Relaxed structures from a DFT study of interstitial Au in GaN (P63mc)

They can include metastable forms and reference structures, such as a clean host or a free molecule. Learned potentials proposed many of the starting structures, and made any amorphous part.

A periodic cell (AuGa150N150, charge +2, net moment 1 μB), relaxed in HSE06:
301
Lattice="15.9242 0 0 -7.9621 13.7908 0 0 0 15.534" pbc="T T T"
Ga 6.361 1.834 0
Ga 6.357 7.364 0.002
Ga 3.186 12.856 0.002
N 0.001 1.839 1.949
N 3.184 1.839 1.948
N 9.55 1.811 1.938
N 12.753 1.77 1.898
N -1.517 4.624 1.889
N 1.614 4.605 1.942
N 4.774 4.603 1.949
N 7.936 4.608 1.938
N -3.125 7.407 1.889
N 0.016 7.365 1.946
N 3.19 7.36 1.949
N 9.502 7.402 1.898
N -4.777 10.115 1.949
N -1.575 10.129 1.942
N 1.598 10.116 1.949
N 4.777 10.114 1.949
N 7.951 10.123 1.948
N -6.371 12.871 1.948
N -3.186 12.871 1.948
N 0.003 12.867 1.949
N 6.372 12.858 1.948
N 6.365 1.837 1.953
N 6.364 7.359 1.955
N 3.185 12.866 1.955
N 11.18 4.617 2.069
Ga 12.931 3.572 2.408
Ga 11.15 6.655 2.409
Ga 9.473 3.632 2.473
Ga 1.596 0.916 2.584
Ga 4.767 0.914 2.586
Ga 7.94 0.899 2.579
Ga 11.15 0.903 2.58
Ga 14.355 0.887 2.586
Ga 0.048 3.677 2.578
Ga 3.189 3.675 2.581
Ga 6.34 3.67 2.579
Ga 1.604 6.441 2.584
Ga 4.773 6.44 2.587
Ga 7.949 6.448 2.58
Ga -1.568 6.451 2.566
Ga -3.162 9.237 2.578
Ga 0.01 9.202 2.584
Ga 3.187 9.196 2.585
Ga 6.364 9.199 2.587
Ga 9.538 9.231 2.586
Ga 1.593 11.947 2.587
Ga 4.779 11.946 2.587
Ga -4.779 11.958 2.584
Ga -1.593 11.958 2.581
Ga 7.963 11.953 2.587
Ga 11.368 4.725 4.098
N 12.878 3.636 4.375
N 11.18 6.577 4.375
N 1.585 0.915 4.536
N 4.762 0.911 4.539
N 7.928 0.894 4.535
N 11.144 0.926 4.542
N 14.325 0.918 4.54
N 9.469 3.629 4.462
N 0.024 3.675 4.528
N 3.178 3.67 4.532
N 6.33 3.661 4.535
N -1.59 6.437 4.525
N 1.597 6.438 4.537
N 4.779 6.435 4.542
N 7.966 6.431 4.542
N -3.175 9.217 4.528
N 0.003 9.197 4.537
N 3.187 9.196 4.537
N 6.369 9.193 4.54
N 9.549 9.189 4.54
N -4.786 11.949 4.536
N -1.603 11.951 4.532
N 1.593 11.955 4.542
N 4.776 11.952 4.54
N 7.958 11.95 4.539
Ga 0 1.837 5.171
Ga 3.172 1.834 5.173
Ga 6.341 1.823 5.18
Ga 9.517 1.756 5.156
Ga 12.739 1.85 5.167
Ga -1.548 4.603 5.162
Ga 1.603 4.601 5.171
Ga 4.746 4.6 5.17
Ga 7.871 4.607 5.156
Ga -3.157 7.392 5.162
Ga 0.01 7.362 5.172
Ga 3.186 7.361 5.175
Ga 6.363 7.364 5.18
Ga 9.563 7.35 5.167
Ga -4.779 10.115 5.172
Ga -1.584 10.121 5.171
Ga 1.597 10.112 5.175
Ga 4.776 10.113 5.175
Ga 7.957 10.115 5.175
Ga -0.014 12.844 5.17
Ga -6.375 12.869 5.173
Ga -3.195 12.864 5.173
Ga 3.189 12.862 5.18
Ga 6.368 12.867 5.175
Au 10.471 4.208 6.191
N -0.007 1.837 7.127
N 3.169 1.836 7.127
N 6.341 1.823 7.139
N 12.734 1.847 7.132
N -1.536 4.598 7.116
N 1.601 4.605 7.121
N 4.729 4.605 7.122
N 6.374 7.349 7.133
N 9.559 7.347 7.132
N -3.156 7.405 7.116
N 0.001 7.357 7.125
N 3.185 7.36 7.126
N -4.783 10.109 7.127
N -1.582 10.118 7.121
N 1.597 10.112 7.126
N 4.775 10.113 7.127
N 7.953 10.113 7.126
N -0.018 12.827 7.122
N -6.378 12.867 7.125
N -3.196 12.861 7.127
N 3.181 12.879 7.133
N 6.364 12.865 7.126
N 9.478 1.751 7.154
N 7.848 4.575 7.154
N 11.534 4.821 7.637
Ga 7.88 0.822 7.787
Ga 1.583 0.91 7.764
Ga 4.743 0.9 7.77
Ga 11.143 0.914 7.792
Ga 14.338 0.897 7.766
Ga 0.044 3.673 7.767
Ga 3.161 3.67 7.77
Ga 6.244 3.656 7.787
Ga -1.585 6.441 7.77
Ga 1.596 6.441 7.762
Ga 4.768 6.442 7.767
Ga 7.955 6.435 7.792
Ga -3.167 9.235 7.767
Ga 0.006 9.195 7.762
Ga 3.185 9.195 7.765
Ga 6.363 9.194 7.766
Ga 9.537 9.211 7.765
Ga -4.791 11.95 7.764
Ga -1.611 11.936 7.77
Ga 1.593 11.942 7.767
Ga 4.774 11.947 7.766
Ga 7.957 11.95 7.764
Ga 12.949 3.599 7.908
Ga 11.184 6.657 7.908
Ga 9.1 3.415 8.021
N 1.589 0.916 9.714
N 4.769 0.915 9.72
N 7.953 0.916 9.735
N 11.146 0.921 9.741
N 14.33 0.912 9.719
N 0.009 3.677 9.72
N 3.184 3.673 9.718
N 6.362 3.672 9.735
N -1.598 6.433 9.726
N 1.594 6.435 9.713
N 4.775 6.433 9.718
N 7.963 6.435 9.741
N -3.181 9.203 9.72
N 0 9.196 9.713
N 3.184 9.194 9.716
N 6.366 9.194 9.716
N 9.546 9.197 9.719
N 4.775 11.95 9.716
N -4.782 11.952 9.714
N -1.598 11.955 9.718
N 1.588 11.953 9.718
N 7.96 11.951 9.713
N 12.788 3.642 9.829
N 9.525 3.661 9.813
N 11.139 6.497 9.829
Ga 11.175 4.614 10.35
Ga 0.008 7.36 10.347
Ga 0.002 1.834 10.352
Ga 3.177 1.835 10.357
Ga 6.352 1.829 10.373
Ga 9.554 1.789 10.426
Ga 12.751 1.804 10.41
Ga -1.556 4.606 10.402
Ga 1.6 4.6 10.356
Ga 4.761 4.601 10.367
Ga 7.918 4.623 10.426
Ga -3.16 7.383 10.402
Ga 3.183 7.358 10.353
Ga 6.356 7.363 10.358
Ga 9.53 7.384 10.41
Ga -4.781 10.118 10.352
Ga -1.586 10.119 10.356
Ga 1.593 10.111 10.353
Ga 4.774 10.112 10.354
Ga 7.954 10.119 10.353
Ga -6.373 12.87 10.353
Ga -3.193 12.868 10.357
Ga -0.005 12.856 10.367
Ga 3.184 12.856 10.358
Ga 6.37 12.862 10.353
N 0.003 1.836 12.301
N 3.184 1.839 12.307
N 6.365 1.837 12.318
N -1.579 4.601 12.342
N 1.599 4.6 12.304
N 4.776 4.599 12.313
N 11.147 4.598 12.318
N -3.175 7.365 12.342
N 0.01 7.362 12.297
N 3.187 7.357 12.304
N 6.363 7.358 12.307
N -4.779 10.118 12.301
N -1.587 10.119 12.304
N 1.595 10.115 12.304
N 4.776 10.113 12.305
N 7.957 10.116 12.303
N -6.371 12.871 12.304
N -3.186 12.871 12.307
N 0.001 12.871 12.313
N 3.184 12.865 12.307
N 6.369 12.867 12.303
N 9.552 1.833 12.353
N 12.741 1.826 12.351
N 7.955 4.598 12.353
N 9.544 7.363 12.35
Ga 1.594 0.916 12.941
Ga 4.769 0.915 12.947
Ga 14.349 0.906 12.944
Ga 0.021 3.669 12.94
Ga 3.185 3.675 12.944
Ga 12.745 3.677 12.946
Ga -1.571 6.449 12.941
Ga 1.598 6.439 12.939
Ga 4.772 6.439 12.945
Ga 11.149 6.442 12.946
Ga -3.182 9.217 12.94
Ga 0.005 9.198 12.939
Ga 3.185 9.195 12.941
Ga 6.366 9.198 12.943
Ga 9.551 9.216 12.944
Ga 1.592 11.947 12.945
Ga 4.779 11.948 12.943
Ga -4.78 11.956 12.941
Ga -1.595 11.954 12.944
Ga 7.962 11.953 12.94
Ga 7.947 0.91 12.958
Ga 11.148 0.898 12.958
Ga 6.353 3.67 12.958
Ga 9.56 3.681 12.962
Ga 7.944 6.448 12.958
N 1.596 0.918 14.893
N 4.775 0.919 14.897
N 7.955 0.918 14.904
N 11.143 0.905 14.899
N 14.35 0.909 14.889
N 0.023 3.668 14.885
N 3.19 3.675 14.893
N 6.364 3.673 14.904
N 9.566 3.685 14.937
N 12.748 3.679 14.925
N -1.57 6.449 14.881
N 1.599 6.438 14.891
N 4.777 6.437 14.897
N 7.947 6.44 14.899
N 11.152 6.443 14.925
N -3.182 9.22 14.885
N 0.004 9.2 14.891
N 3.187 9.195 14.894
N 6.37 9.196 14.896
N 9.554 9.215 14.889
N -4.777 11.957 14.893
N -1.592 11.959 14.893
N 1.593 11.952 14.897
N 4.779 11.952 14.896
N 7.964 11.954 14.892
Ga 0.01 1.834 15.528
Ga 3.184 1.838 15.529
Ga 9.552 1.817 15.514
Ga 12.749 1.802 15.484
Ga -1.548 4.614 15.479
Ga 1.606 4.601 15.525
Ga 4.771 4.601 15.53
Ga 7.941 4.607 15.514
Ga 11.163 4.607 15.517
Ga -3.148 7.386 15.479
Ga 0.019 7.367 15.528
Ga 3.187 7.359 15.53
Ga 9.527 7.383 15.484
Ga -4.776 10.125 15.528
Ga -1.583 10.124 15.525
Ga 1.597 10.114 15.53
Ga 4.777 10.113 15.53
Ga 7.957 10.122 15.529
Ga -6.369 12.872 15.528
Ga -3.187 12.872 15.529
Ga 0 12.865 15.531
Ga 6.374 12.863 15.529

A periodic cell (AuGa150N150, charge +1), relaxed in HSE06:
301
Lattice="15.9242 0 0 -7.9621 13.7908 0 0 0 15.534" pbc="T T T"
Ga 0.001 1.839 0
Ga 6.36 1.841 -0.001
Ga 9.539 1.855 0.002
Ga 1.593 4.596 0
Ga 4.772 4.597 0.001
Ga 7.976 4.569 0.006
Ga 11.155 4.591 -0.001
Ga 6.429 7.272 0.001
Ga 9.58 7.341 0.007
Ga -3.175 7.351 -0.001
Ga -4.746 10.115 0.006
Ga -1.614 10.119 0.002
Ga 8.064 10.104 0.001
Ga -6.372 12.876 0.001
Ga -3.191 12.879 -0.001
Au 5.454 9.723 0.724
N 0.002 1.835 1.95
N 3.185 1.839 1.949
N 6.368 1.838 1.95
N 12.743 1.831 1.948
N -1.587 4.594 1.947
N 1.597 4.597 1.95
N 0.009 7.357 1.948
N 3.196 7.374 1.944
N 1.596 10.108 1.945
N -3.185 12.874 1.95
N 0.005 12.869 1.946
N 3.191 12.871 1.945
N 6.359 12.853 1.944
N 9.554 1.834 1.951
N 4.78 4.605 1.954
N 7.975 4.576 1.957
N 11.156 4.588 1.951
N 6.417 7.327 2
N 9.575 7.343 1.963
N -3.172 7.353 1.951
N -4.753 10.113 1.957
N -1.588 10.117 1.951
N 8.01 10.086 2
N -6.375 12.865 1.954
N 4.775 10.115 2.522
Ga 1.594 0.917 2.585
Ga 4.776 0.92 2.587
Ga 7.96 0.919 2.585
Ga 11.146 0.924 2.59
Ga 14.337 0.913 2.582
Ga 0.004 3.676 2.584
Ga 3.188 3.677 2.585
Ga 6.372 3.676 2.589
Ga 9.567 3.667 2.593
Ga 12.748 3.672 2.584
Ga -1.583 6.431 2.584
Ga 1.601 6.434 2.582
Ga 4.788 6.442 2.603
Ga 8.002 6.398 2.614
Ga 11.168 6.424 2.591
Ga -3.169 9.189 2.593
Ga -0.004 9.193 2.59
Ga 9.607 9.179 2.614
Ga 1.596 11.95 2.592
Ga 7.962 11.94 2.603
Ga -4.774 11.952 2.589
Ga -1.593 11.955 2.585
Ga 3.135 9.173 2.691
Ga 4.771 12.006 2.691
Ga 6.521 9.107 2.858
N 1.595 0.919 4.536
N 4.777 0.92 4.538
N 7.96 0.921 4.535
N 11.144 0.923 4.541
N 14.338 0.918 4.537
N 0.002 3.677 4.534
N 3.187 3.676 4.536
N 6.372 3.677 4.541
N 9.562 3.676 4.542
N 12.744 3.676 4.535
N -1.588 6.433 4.535
N 1.597 6.431 4.537
N 11.157 6.43 4.543
N -3.179 9.189 4.542
N -0.005 9.195 4.541
N -4.775 11.95 4.541
N -1.595 11.953 4.535
N 1.595 11.951 4.548
N 4.782 6.44 4.562
N 7.977 6.423 4.566
N 3.145 9.172 4.637
N 9.573 9.187 4.566
N 7.961 11.946 4.562
N 4.776 11.997 4.637
N 6.425 9.162 4.733
Ga 0.005 1.841 5.169
Ga 3.186 1.838 5.173
Ga 6.367 1.838 5.173
Ga 9.551 1.841 5.172
Ga 12.743 1.84 5.167
Ga -1.589 4.595 5.171
Ga 1.593 4.592 5.169
Ga 4.777 4.589 5.175
Ga 7.97 4.583 5.184
Ga 11.154 4.593 5.177
Ga 3.179 7.337 5.215
Ga 9.57 7.346 5.193
Ga -3.178 7.351 5.177
Ga 0.001 7.352 5.167
Ga -4.761 10.114 5.184
Ga -1.596 10.116 5.172
Ga 1.571 10.116 5.21
Ga 4.768 10.119 5.179
Ga -6.363 12.876 5.175
Ga -3.185 12.874 5.173
Ga -0.006 12.875 5.167
Ga 3.172 12.889 5.21
Ga 6.382 12.886 5.215
Ga 6.385 7.305 5.253
Ga 8.013 10.125 5.253
N 0.004 1.842 7.121
N 3.184 1.839 7.126
N 6.365 1.84 7.125
N 9.547 1.844 7.123
N 12.739 1.845 7.118
N -1.592 4.597 7.124
N 1.592 4.592 7.121
N 4.776 4.588 7.126
N 7.962 4.593 7.134
N 11.148 4.597 7.129
N -3.184 7.355 7.129
N -0.005 7.352 7.118
N 9.56 7.352 7.142
N -4.774 10.116 7.134
N -1.6 10.118 7.123
N -6.363 12.877 7.126
N -3.188 12.875 7.125
N -0.013 12.879 7.117
N 3.182 7.346 7.165
N 6.373 7.34 7.188
N 1.578 10.117 7.159
N 4.772 10.117 7.158
N 7.977 10.118 7.188
N 3.175 12.882 7.159
N 6.377 12.879 7.165
Ga 1.594 0.924 7.761
Ga 4.775 0.921 7.761
Ga 7.956 0.925 7.758
Ga 11.143 0.942 7.754
Ga 14.333 0.94 7.756
Ga -0.001 3.678 7.757
Ga 3.182 3.675 7.761
Ga 6.368 3.674 7.765
Ga 9.555 3.679 7.763
Ga 12.74 3.682 7.761
Ga -1.595 6.433 7.761
Ga 1.576 6.425 7.756
Ga 4.775 6.415 7.773
Ga 7.978 6.424 7.781
Ga 11.153 6.433 7.769
Ga -3.186 9.193 7.763
Ga -0.021 9.186 7.754
Ga 3.178 9.195 7.767
Ga 6.366 9.196 7.776
Ga 9.573 9.187 7.781
Ga -4.775 11.955 7.765
Ga -1.6 11.955 7.758
Ga 1.57 11.965 7.751
Ga 4.774 11.958 7.767
Ga 7.98 11.965 7.773
N 1.59 0.923 9.715
N 4.773 0.922 9.715
N 7.955 0.928 9.711
N 14.33 0.946 9.703
N 11.14 0.951 9.7
N -0.005 3.681 9.71
N 3.18 3.678 9.715
N 6.367 3.678 9.717
N 9.552 3.686 9.715
N 12.737 3.684 9.714
N -1.599 6.435 9.714
N 1.569 6.424 9.703
N 4.778 6.418 9.713
N 7.97 6.434 9.726
N 11.147 6.436 9.721
N -3.194 9.192 9.715
N -0.031 9.184 9.7
N 3.169 9.194 9.75
N 9.561 9.188 9.726
N -4.779 11.954 9.717
N -1.603 11.955 9.711
N 1.563 11.969 9.692
N 4.769 11.966 9.75
N 7.978 11.961 9.713
N 6.353 9.204 9.756
Ga 0.003 1.849 10.348
Ga 9.542 1.853 10.345
Ga 12.736 1.851 10.348
Ga -1.595 4.599 10.349
Ga 1.585 4.589 10.348
Ga 3.173 7.311 10.294
Ga 6.369 7.335 10.33
Ga -0.012 7.352 10.348
Ga -1.611 10.117 10.345
Ga 1.538 10.134 10.288
Ga 4.757 10.125 10.337
Ga 7.979 10.124 10.33
Ga -0.024 12.885 10.346
Ga 3.14 12.908 10.288
Ga 6.402 12.904 10.294
Ga 3.182 1.84 10.351
Ga 6.363 1.842 10.351
Ga 4.775 4.584 10.357
Ga 7.959 4.594 10.355
Ga 11.145 4.6 10.353
Ga -3.188 7.356 10.353
Ga 9.56 7.352 10.361
Ga -4.776 10.117 10.355
Ga -6.359 12.881 10.357
Ga -3.191 12.876 10.351
N 3.167 7.269 12.239
N 1.5 10.146 12.229
N 3.11 12.935 12.229
N 6.436 12.93 12.239
N 3.182 1.841 12.304
N 6.36 1.843 12.304
N 12.736 1.841 12.304
N 0.01 1.852 12.301
N 9.531 1.86 12.297
N -1.594 4.598 12.303
N 1.586 4.582 12.301
N 4.775 4.591 12.31
N 7.956 4.596 12.305
N 11.144 4.599 12.306
N 6.368 7.329 12.274
N -3.187 7.357 12.306
N -0.003 7.357 12.304
N 9.554 7.356 12.314
N -4.779 10.12 12.305
N -1.622 10.123 12.297
N 7.984 10.129 12.274
N -6.365 12.877 12.309
N -3.194 12.878 12.304
N -0.024 12.885 12.299
N 4.721 10.146 12.434
Ga 2.966 9.066 12.723
Ga 4.779 12.206 12.723
Ga 6.437 9.155 12.849
Ga 1.595 0.924 12.943
Ga 4.772 0.923 12.941
Ga 7.948 0.931 12.94
Ga 11.117 0.967 12.936
Ga 14.349 0.961 12.944
Ga -0.003 3.68 12.944
Ga 3.182 3.674 12.943
Ga 6.367 3.676 12.946
Ga 9.549 3.689 12.942
Ga 12.738 3.685 12.941
Ga -1.599 6.434 12.941
Ga 1.566 6.4 12.944
Ga 4.782 6.423 12.935
Ga 7.971 6.424 12.942
Ga 11.15 6.434 12.947
Ga -3.197 9.194 12.942
Ga -0.056 9.197 12.936
Ga 9.57 9.193 12.942
Ga -4.777 11.955 12.946
Ga -1.609 11.958 12.94
Ga 1.56 11.971 12.914
Ga 7.975 11.954 12.935
Ga 4.324 10.375 14.411
N 2.95 9.138 14.684
N 6.617 9.051 14.744
N 4.708 12.184 14.684
N 1.591 0.919 14.895
N 4.772 0.923 14.893
N 7.954 0.926 14.893
N 14.336 0.916 14.894
N 11.123 0.963 14.886
N 0.003 3.676 14.895
N 3.184 3.68 14.895
N 6.367 3.68 14.9
N 9.562 3.677 14.893
N 12.747 3.676 14.892
N -1.587 6.431 14.892
N 1.598 6.434 14.894
N 4.786 6.448 14.893
N 8.008 6.387 14.896
N 11.164 6.426 14.897
N -3.18 9.188 14.893
N -0.05 9.193 14.886
N 9.62 9.179 14.896
N 7.956 11.939 14.893
N -4.781 11.953 14.9
N -1.602 11.956 14.893
N 1.586 11.956 14.876
Ga 3.182 1.841 15.532
Ga 12.74 1.841 15.528
Ga -1.588 4.595 15.53
Ga -0.001 7.353 15.528
Ga 3.191 7.375 15.52
Ga 1.511 10.12 15.531
Ga -0.016 12.881 15.527
Ga 3.139 12.939 15.531
Ga 6.356 12.857 15.52

A periodic cell (AuGa150N150, net moment 1 μB), relaxed in HSE06:
301
Lattice="15.9242 0 0 -7.9621 13.7908 0 0 0 15.534" pbc="T T T"
Ga -0.002 1.839 0.001
Ga 3.179 1.844 0.002
Ga 6.367 1.844 0.003
Ga 9.557 1.84 0.002
Ga 12.74 1.839 0.002
Ga -1.592 4.591 0.002
Ga 4.776 4.596 0
Ga 7.957 4.595 0.003
Ga 11.142 4.588 0.008
Ga -3.198 7.318 0.047
Ga 9.544 7.348 0.014
Ga -0.001 7.353 0.003
Ga 6.365 7.351 0.002
Ga -4.815 10.119 0.043
Ga -1.593 10.111 0
Ga 4.777 10.115 0
Ga 7.949 10.113 0.008
Ga -6.376 12.874 0.002
Ga -3.196 12.88 0.014
Ga 0.007 12.88 0.01
Ga 6.368 12.874 0
N 1.591 4.594 1.947
N 3.187 7.352 1.945
N 1.596 10.113 1.947
N 4.779 10.115 1.949
N 3.191 12.875 1.942
N 6.369 12.874 1.95
N -0.002 1.84 1.951
N 3.18 1.841 1.951
N 6.37 1.843 1.951
N 9.558 1.841 1.951
N 12.74 1.84 1.952
N -1.593 4.592 1.952
N 4.777 4.596 1.952
N 7.96 4.596 1.955
N 11.145 4.594 1.958
N -3.191 7.341 1.981
N -0.001 7.35 1.954
N 6.368 7.353 1.953
N 9.551 7.352 1.963
N -4.793 10.115 1.979
N -1.594 10.112 1.956
N 7.958 10.113 1.958
N -6.376 12.875 1.951
N -3.193 12.874 1.962
N 0.004 12.877 1.956
Ga 1.59 0.922 2.587
Ga 4.775 0.928 2.582
Ga 7.963 0.928 2.583
Ga 11.149 0.921 2.585
Ga 14.332 0.921 2.588
Ga 0 3.677 2.588
Ga 3.184 3.678 2.587
Ga 6.368 3.678 2.591
Ga 9.553 3.677 2.592
Ga 12.739 3.676 2.591
Ga -1.593 6.426 2.591
Ga 1.598 6.431 2.577
Ga 4.777 6.433 2.589
Ga 7.957 6.433 2.594
Ga 11.138 6.429 2.606
Ga -3.191 9.191 2.585
Ga 0.002 9.192 2.58
Ga 3.19 9.19 2.576
Ga 6.367 9.192 2.588
Ga 9.543 9.189 2.603
Ga -4.788 11.956 2.592
Ga -1.593 11.954 2.581
Ga 1.601 11.955 2.571
Ga 4.779 11.954 2.583
Ga 7.958 11.954 2.587
N 1.591 0.923 4.537
N 4.777 0.932 4.528
N 7.966 0.934 4.529
N 11.151 0.924 4.535
N 14.333 0.922 4.539
N 0 3.679 4.539
N 3.187 3.677 4.537
N 6.37 3.677 4.543
N 9.556 3.682 4.542
N 12.74 3.679 4.542
N -1.6 6.428 4.534
N 1.605 6.426 4.524
N 4.779 6.433 4.54
N 7.96 6.433 4.544
N -3.191 9.191 4.534
N 0.01 9.189 4.533
N 3.199 9.187 4.523
N 6.372 9.191 4.537
N -4.79 11.951 4.535
N -1.59 11.96 4.534
N 1.609 11.959 4.513
N 4.782 11.953 4.533
N 7.958 11.953 4.536
N 11.144 6.435 4.552
N 9.549 9.19 4.551
Ga 0.004 7.331 5.135
Ga -1.594 10.11 5.149
Ga 1.615 10.123 5.136
Ga -3.201 12.883 5.138
Ga 0.022 12.883 5.137
Ga 0 1.842 5.175
Ga 3.184 1.841 5.175
Ga 6.37 1.838 5.177
Ga 9.56 1.844 5.173
Ga 12.742 1.842 5.176
Ga -1.592 4.595 5.18
Ga 1.596 4.593 5.173
Ga 4.778 4.595 5.177
Ga 7.962 4.595 5.179
Ga 11.149 4.597 5.182
Ga -3.185 7.356 5.179
Ga 3.187 7.353 5.172
Ga 6.369 7.354 5.177
Ga 9.551 7.351 5.183
Ga -4.78 10.113 5.175
Ga 4.783 10.115 5.168
Ga 7.958 10.116 5.173
Ga -6.378 12.876 5.172
Ga 3.195 12.878 5.168
Ga 6.37 12.875 5.174
N -0.001 1.843 7.127
N 3.182 1.84 7.125
N 6.37 1.833 7.131
N 12.746 1.846 7.127
N 9.568 1.851 7.123
N -1.592 4.595 7.132
N 1.599 4.584 7.122
N 4.779 4.593 7.128
N 7.962 4.594 7.131
N 11.152 4.602 7.131
N 0.007 7.291 7.072
N 9.553 7.35 7.134
N -3.182 7.359 7.132
N 3.187 7.353 7.126
N 6.371 7.354 7.129
N -4.783 10.115 7.128
N -1.583 10.11 7.098
N 1.643 10.131 7.075
N 4.794 10.12 7.117
N 7.959 10.119 7.122
N -6.386 12.881 7.119
N -3.228 12.894 7.076
N 0.045 12.899 7.076
N 3.207 12.885 7.118
N 6.373 12.879 7.125
Ga 0.088 9.119 7.629
Ga -1.599 12.04 7.63
Ga 9.542 9.19 7.749
Ga -4.796 11.959 7.743
Ga 1.619 11.963 7.743
Ga 1.59 0.925 7.762
Ga 4.77 0.922 7.773
Ga 7.977 0.933 7.76
Ga 11.156 0.929 7.762
Ga 14.335 0.925 7.762
Ga 0.003 3.679 7.764
Ga 3.188 3.673 7.765
Ga 6.37 3.674 7.766
Ga 9.56 3.685 7.765
Ga 12.742 3.681 7.767
Ga -1.594 6.434 7.762
Ga 1.603 6.416 7.769
Ga 4.78 6.431 7.764
Ga 7.959 6.431 7.768
Ga 11.15 6.439 7.772
Ga -3.18 9.203 7.771
Ga 3.21 9.194 7.756
Ga 6.374 9.193 7.759
Ga 4.788 11.955 7.76
Ga 7.958 11.956 7.762
N 0.448 8.931 9.549
N -1.564 12.399 9.547
N 1.581 0.935 9.717
N 4.749 0.945 9.726
N 11.17 0.946 9.717
N 14.337 0.928 9.717
N 8.014 1.024 9.712
N -0.001 3.679 9.719
N 3.193 3.668 9.716
N 6.368 3.678 9.718
N 9.563 3.702 9.716
N 12.745 3.686 9.721
N -1.597 6.44 9.722
N 1.632 6.37 9.717
N 4.789 6.421 9.715
N 7.952 6.423 9.72
N 11.123 6.41 9.725
N -3.412 9.087 9.706
N 3.32 9.174 9.705
N 6.382 9.181 9.711
N 9.456 9.166 9.702
Au -0.617 10.6 9.686
N -4.839 11.966 9.694
N 1.673 11.989 9.71
N 4.807 11.959 9.716
N 7.951 11.954 9.718
Ga 6.363 1.841 10.349
Ga 3.199 7.337 10.343
Ga -4.966 10.121 10.33
Ga -0.004 1.848 10.356
Ga 3.175 1.848 10.36
Ga 9.594 1.888 10.361
Ga 12.756 1.854 10.356
Ga -1.588 4.598 10.356
Ga 1.607 4.567 10.359
Ga 4.779 4.59 10.352
Ga 7.959 4.591 10.354
Ga 11.147 4.592 10.36
Ga -3.216 7.308 10.374
Ga 0.036 7.288 10.356
Ga 6.369 7.348 10.352
Ga 9.537 7.336 10.357
Ga 1.793 10.088 10.379
Ga 4.839 10.123 10.36
Ga 7.922 10.12 10.359
Ga -6.399 12.896 10.352
Ga -3.227 12.889 10.369
Ga 3.24 12.904 10.354
Ga 6.378 12.887 10.356
Ga 0.085 13.022 10.376
Ga -2.538 10.295 10.892
N -0.001 1.84 12.309
N 3.176 1.846 12.314
N 6.369 1.84 12.309
N 9.561 1.841 12.315
N 12.744 1.841 12.31
N -1.594 4.596 12.311
N 1.59 4.592 12.313
N 4.775 4.595 12.307
N 7.96 4.592 12.309
N 11.143 4.585 12.314
N -3.205 7.334 12.338
N -0.006 7.344 12.307
N 9.543 7.346 12.314
N 3.183 7.354 12.303
N 6.365 7.354 12.308
N -4.807 10.092 12.328
N 1.605 10.107 12.314
N 4.782 10.118 12.314
N 7.947 10.115 12.313
N -6.374 12.871 12.309
N -3.197 12.894 12.342
N -0.001 12.88 12.318
N 3.193 12.877 12.309
N 6.372 12.877 12.31
N -1.679 10.07 12.568
Ga 1.59 0.921 12.947
Ga 11.153 0.924 12.948
Ga 14.333 0.922 12.947
Ga -0.001 3.676 12.946
Ga 3.182 3.68 12.949
Ga 6.367 3.678 12.943
Ga 12.74 3.676 12.949
Ga 1.594 6.431 12.942
Ga 4.774 6.432 12.941
Ga 7.951 6.428 12.947
Ga -0.001 9.178 12.939
Ga 1.598 11.954 12.939
Ga 4.782 11.955 12.948
Ga 7.959 11.954 12.949
Ga 4.77 0.94 12.957
Ga 7.963 0.935 12.956
Ga 9.55 3.676 12.952
Ga -1.596 6.429 12.957
Ga 11.124 6.411 12.959
Ga 3.198 9.185 12.957
Ga 6.363 9.189 12.953
Ga 9.517 9.178 12.964
Ga -4.786 11.949 12.956
Ga -1.6 11.985 13.002
Ga -3.283 9.104 13.12
N 1.59 0.92 14.899
N 4.773 0.927 14.91
N 7.962 0.925 14.904
N 11.148 0.922 14.898
N 14.331 0.92 14.899
N -0.002 3.676 14.898
N 3.183 3.68 14.899
N 6.367 3.678 14.896
N 9.55 3.677 14.902
N 12.737 3.677 14.901
N -1.599 6.435 14.909
N 1.59 6.434 14.895
N 4.775 6.433 14.894
N 7.956 6.432 14.9
N 11.134 6.426 14.91
N 0.004 9.189 14.903
N 3.188 9.191 14.902
N 6.365 9.19 14.902
N 9.537 9.187 14.913
N -4.783 11.946 14.91
N -1.594 11.968 14.939
N 1.592 11.953 14.894
N 4.779 11.952 14.897
N 7.959 11.95 14.9
N -3.226 9.168 15.013
Ga 1.59 4.596 15.531
Ga 3.184 7.351 15.53
Ga 1.593 10.112 15.53
Ga 3.187 12.873 15.528
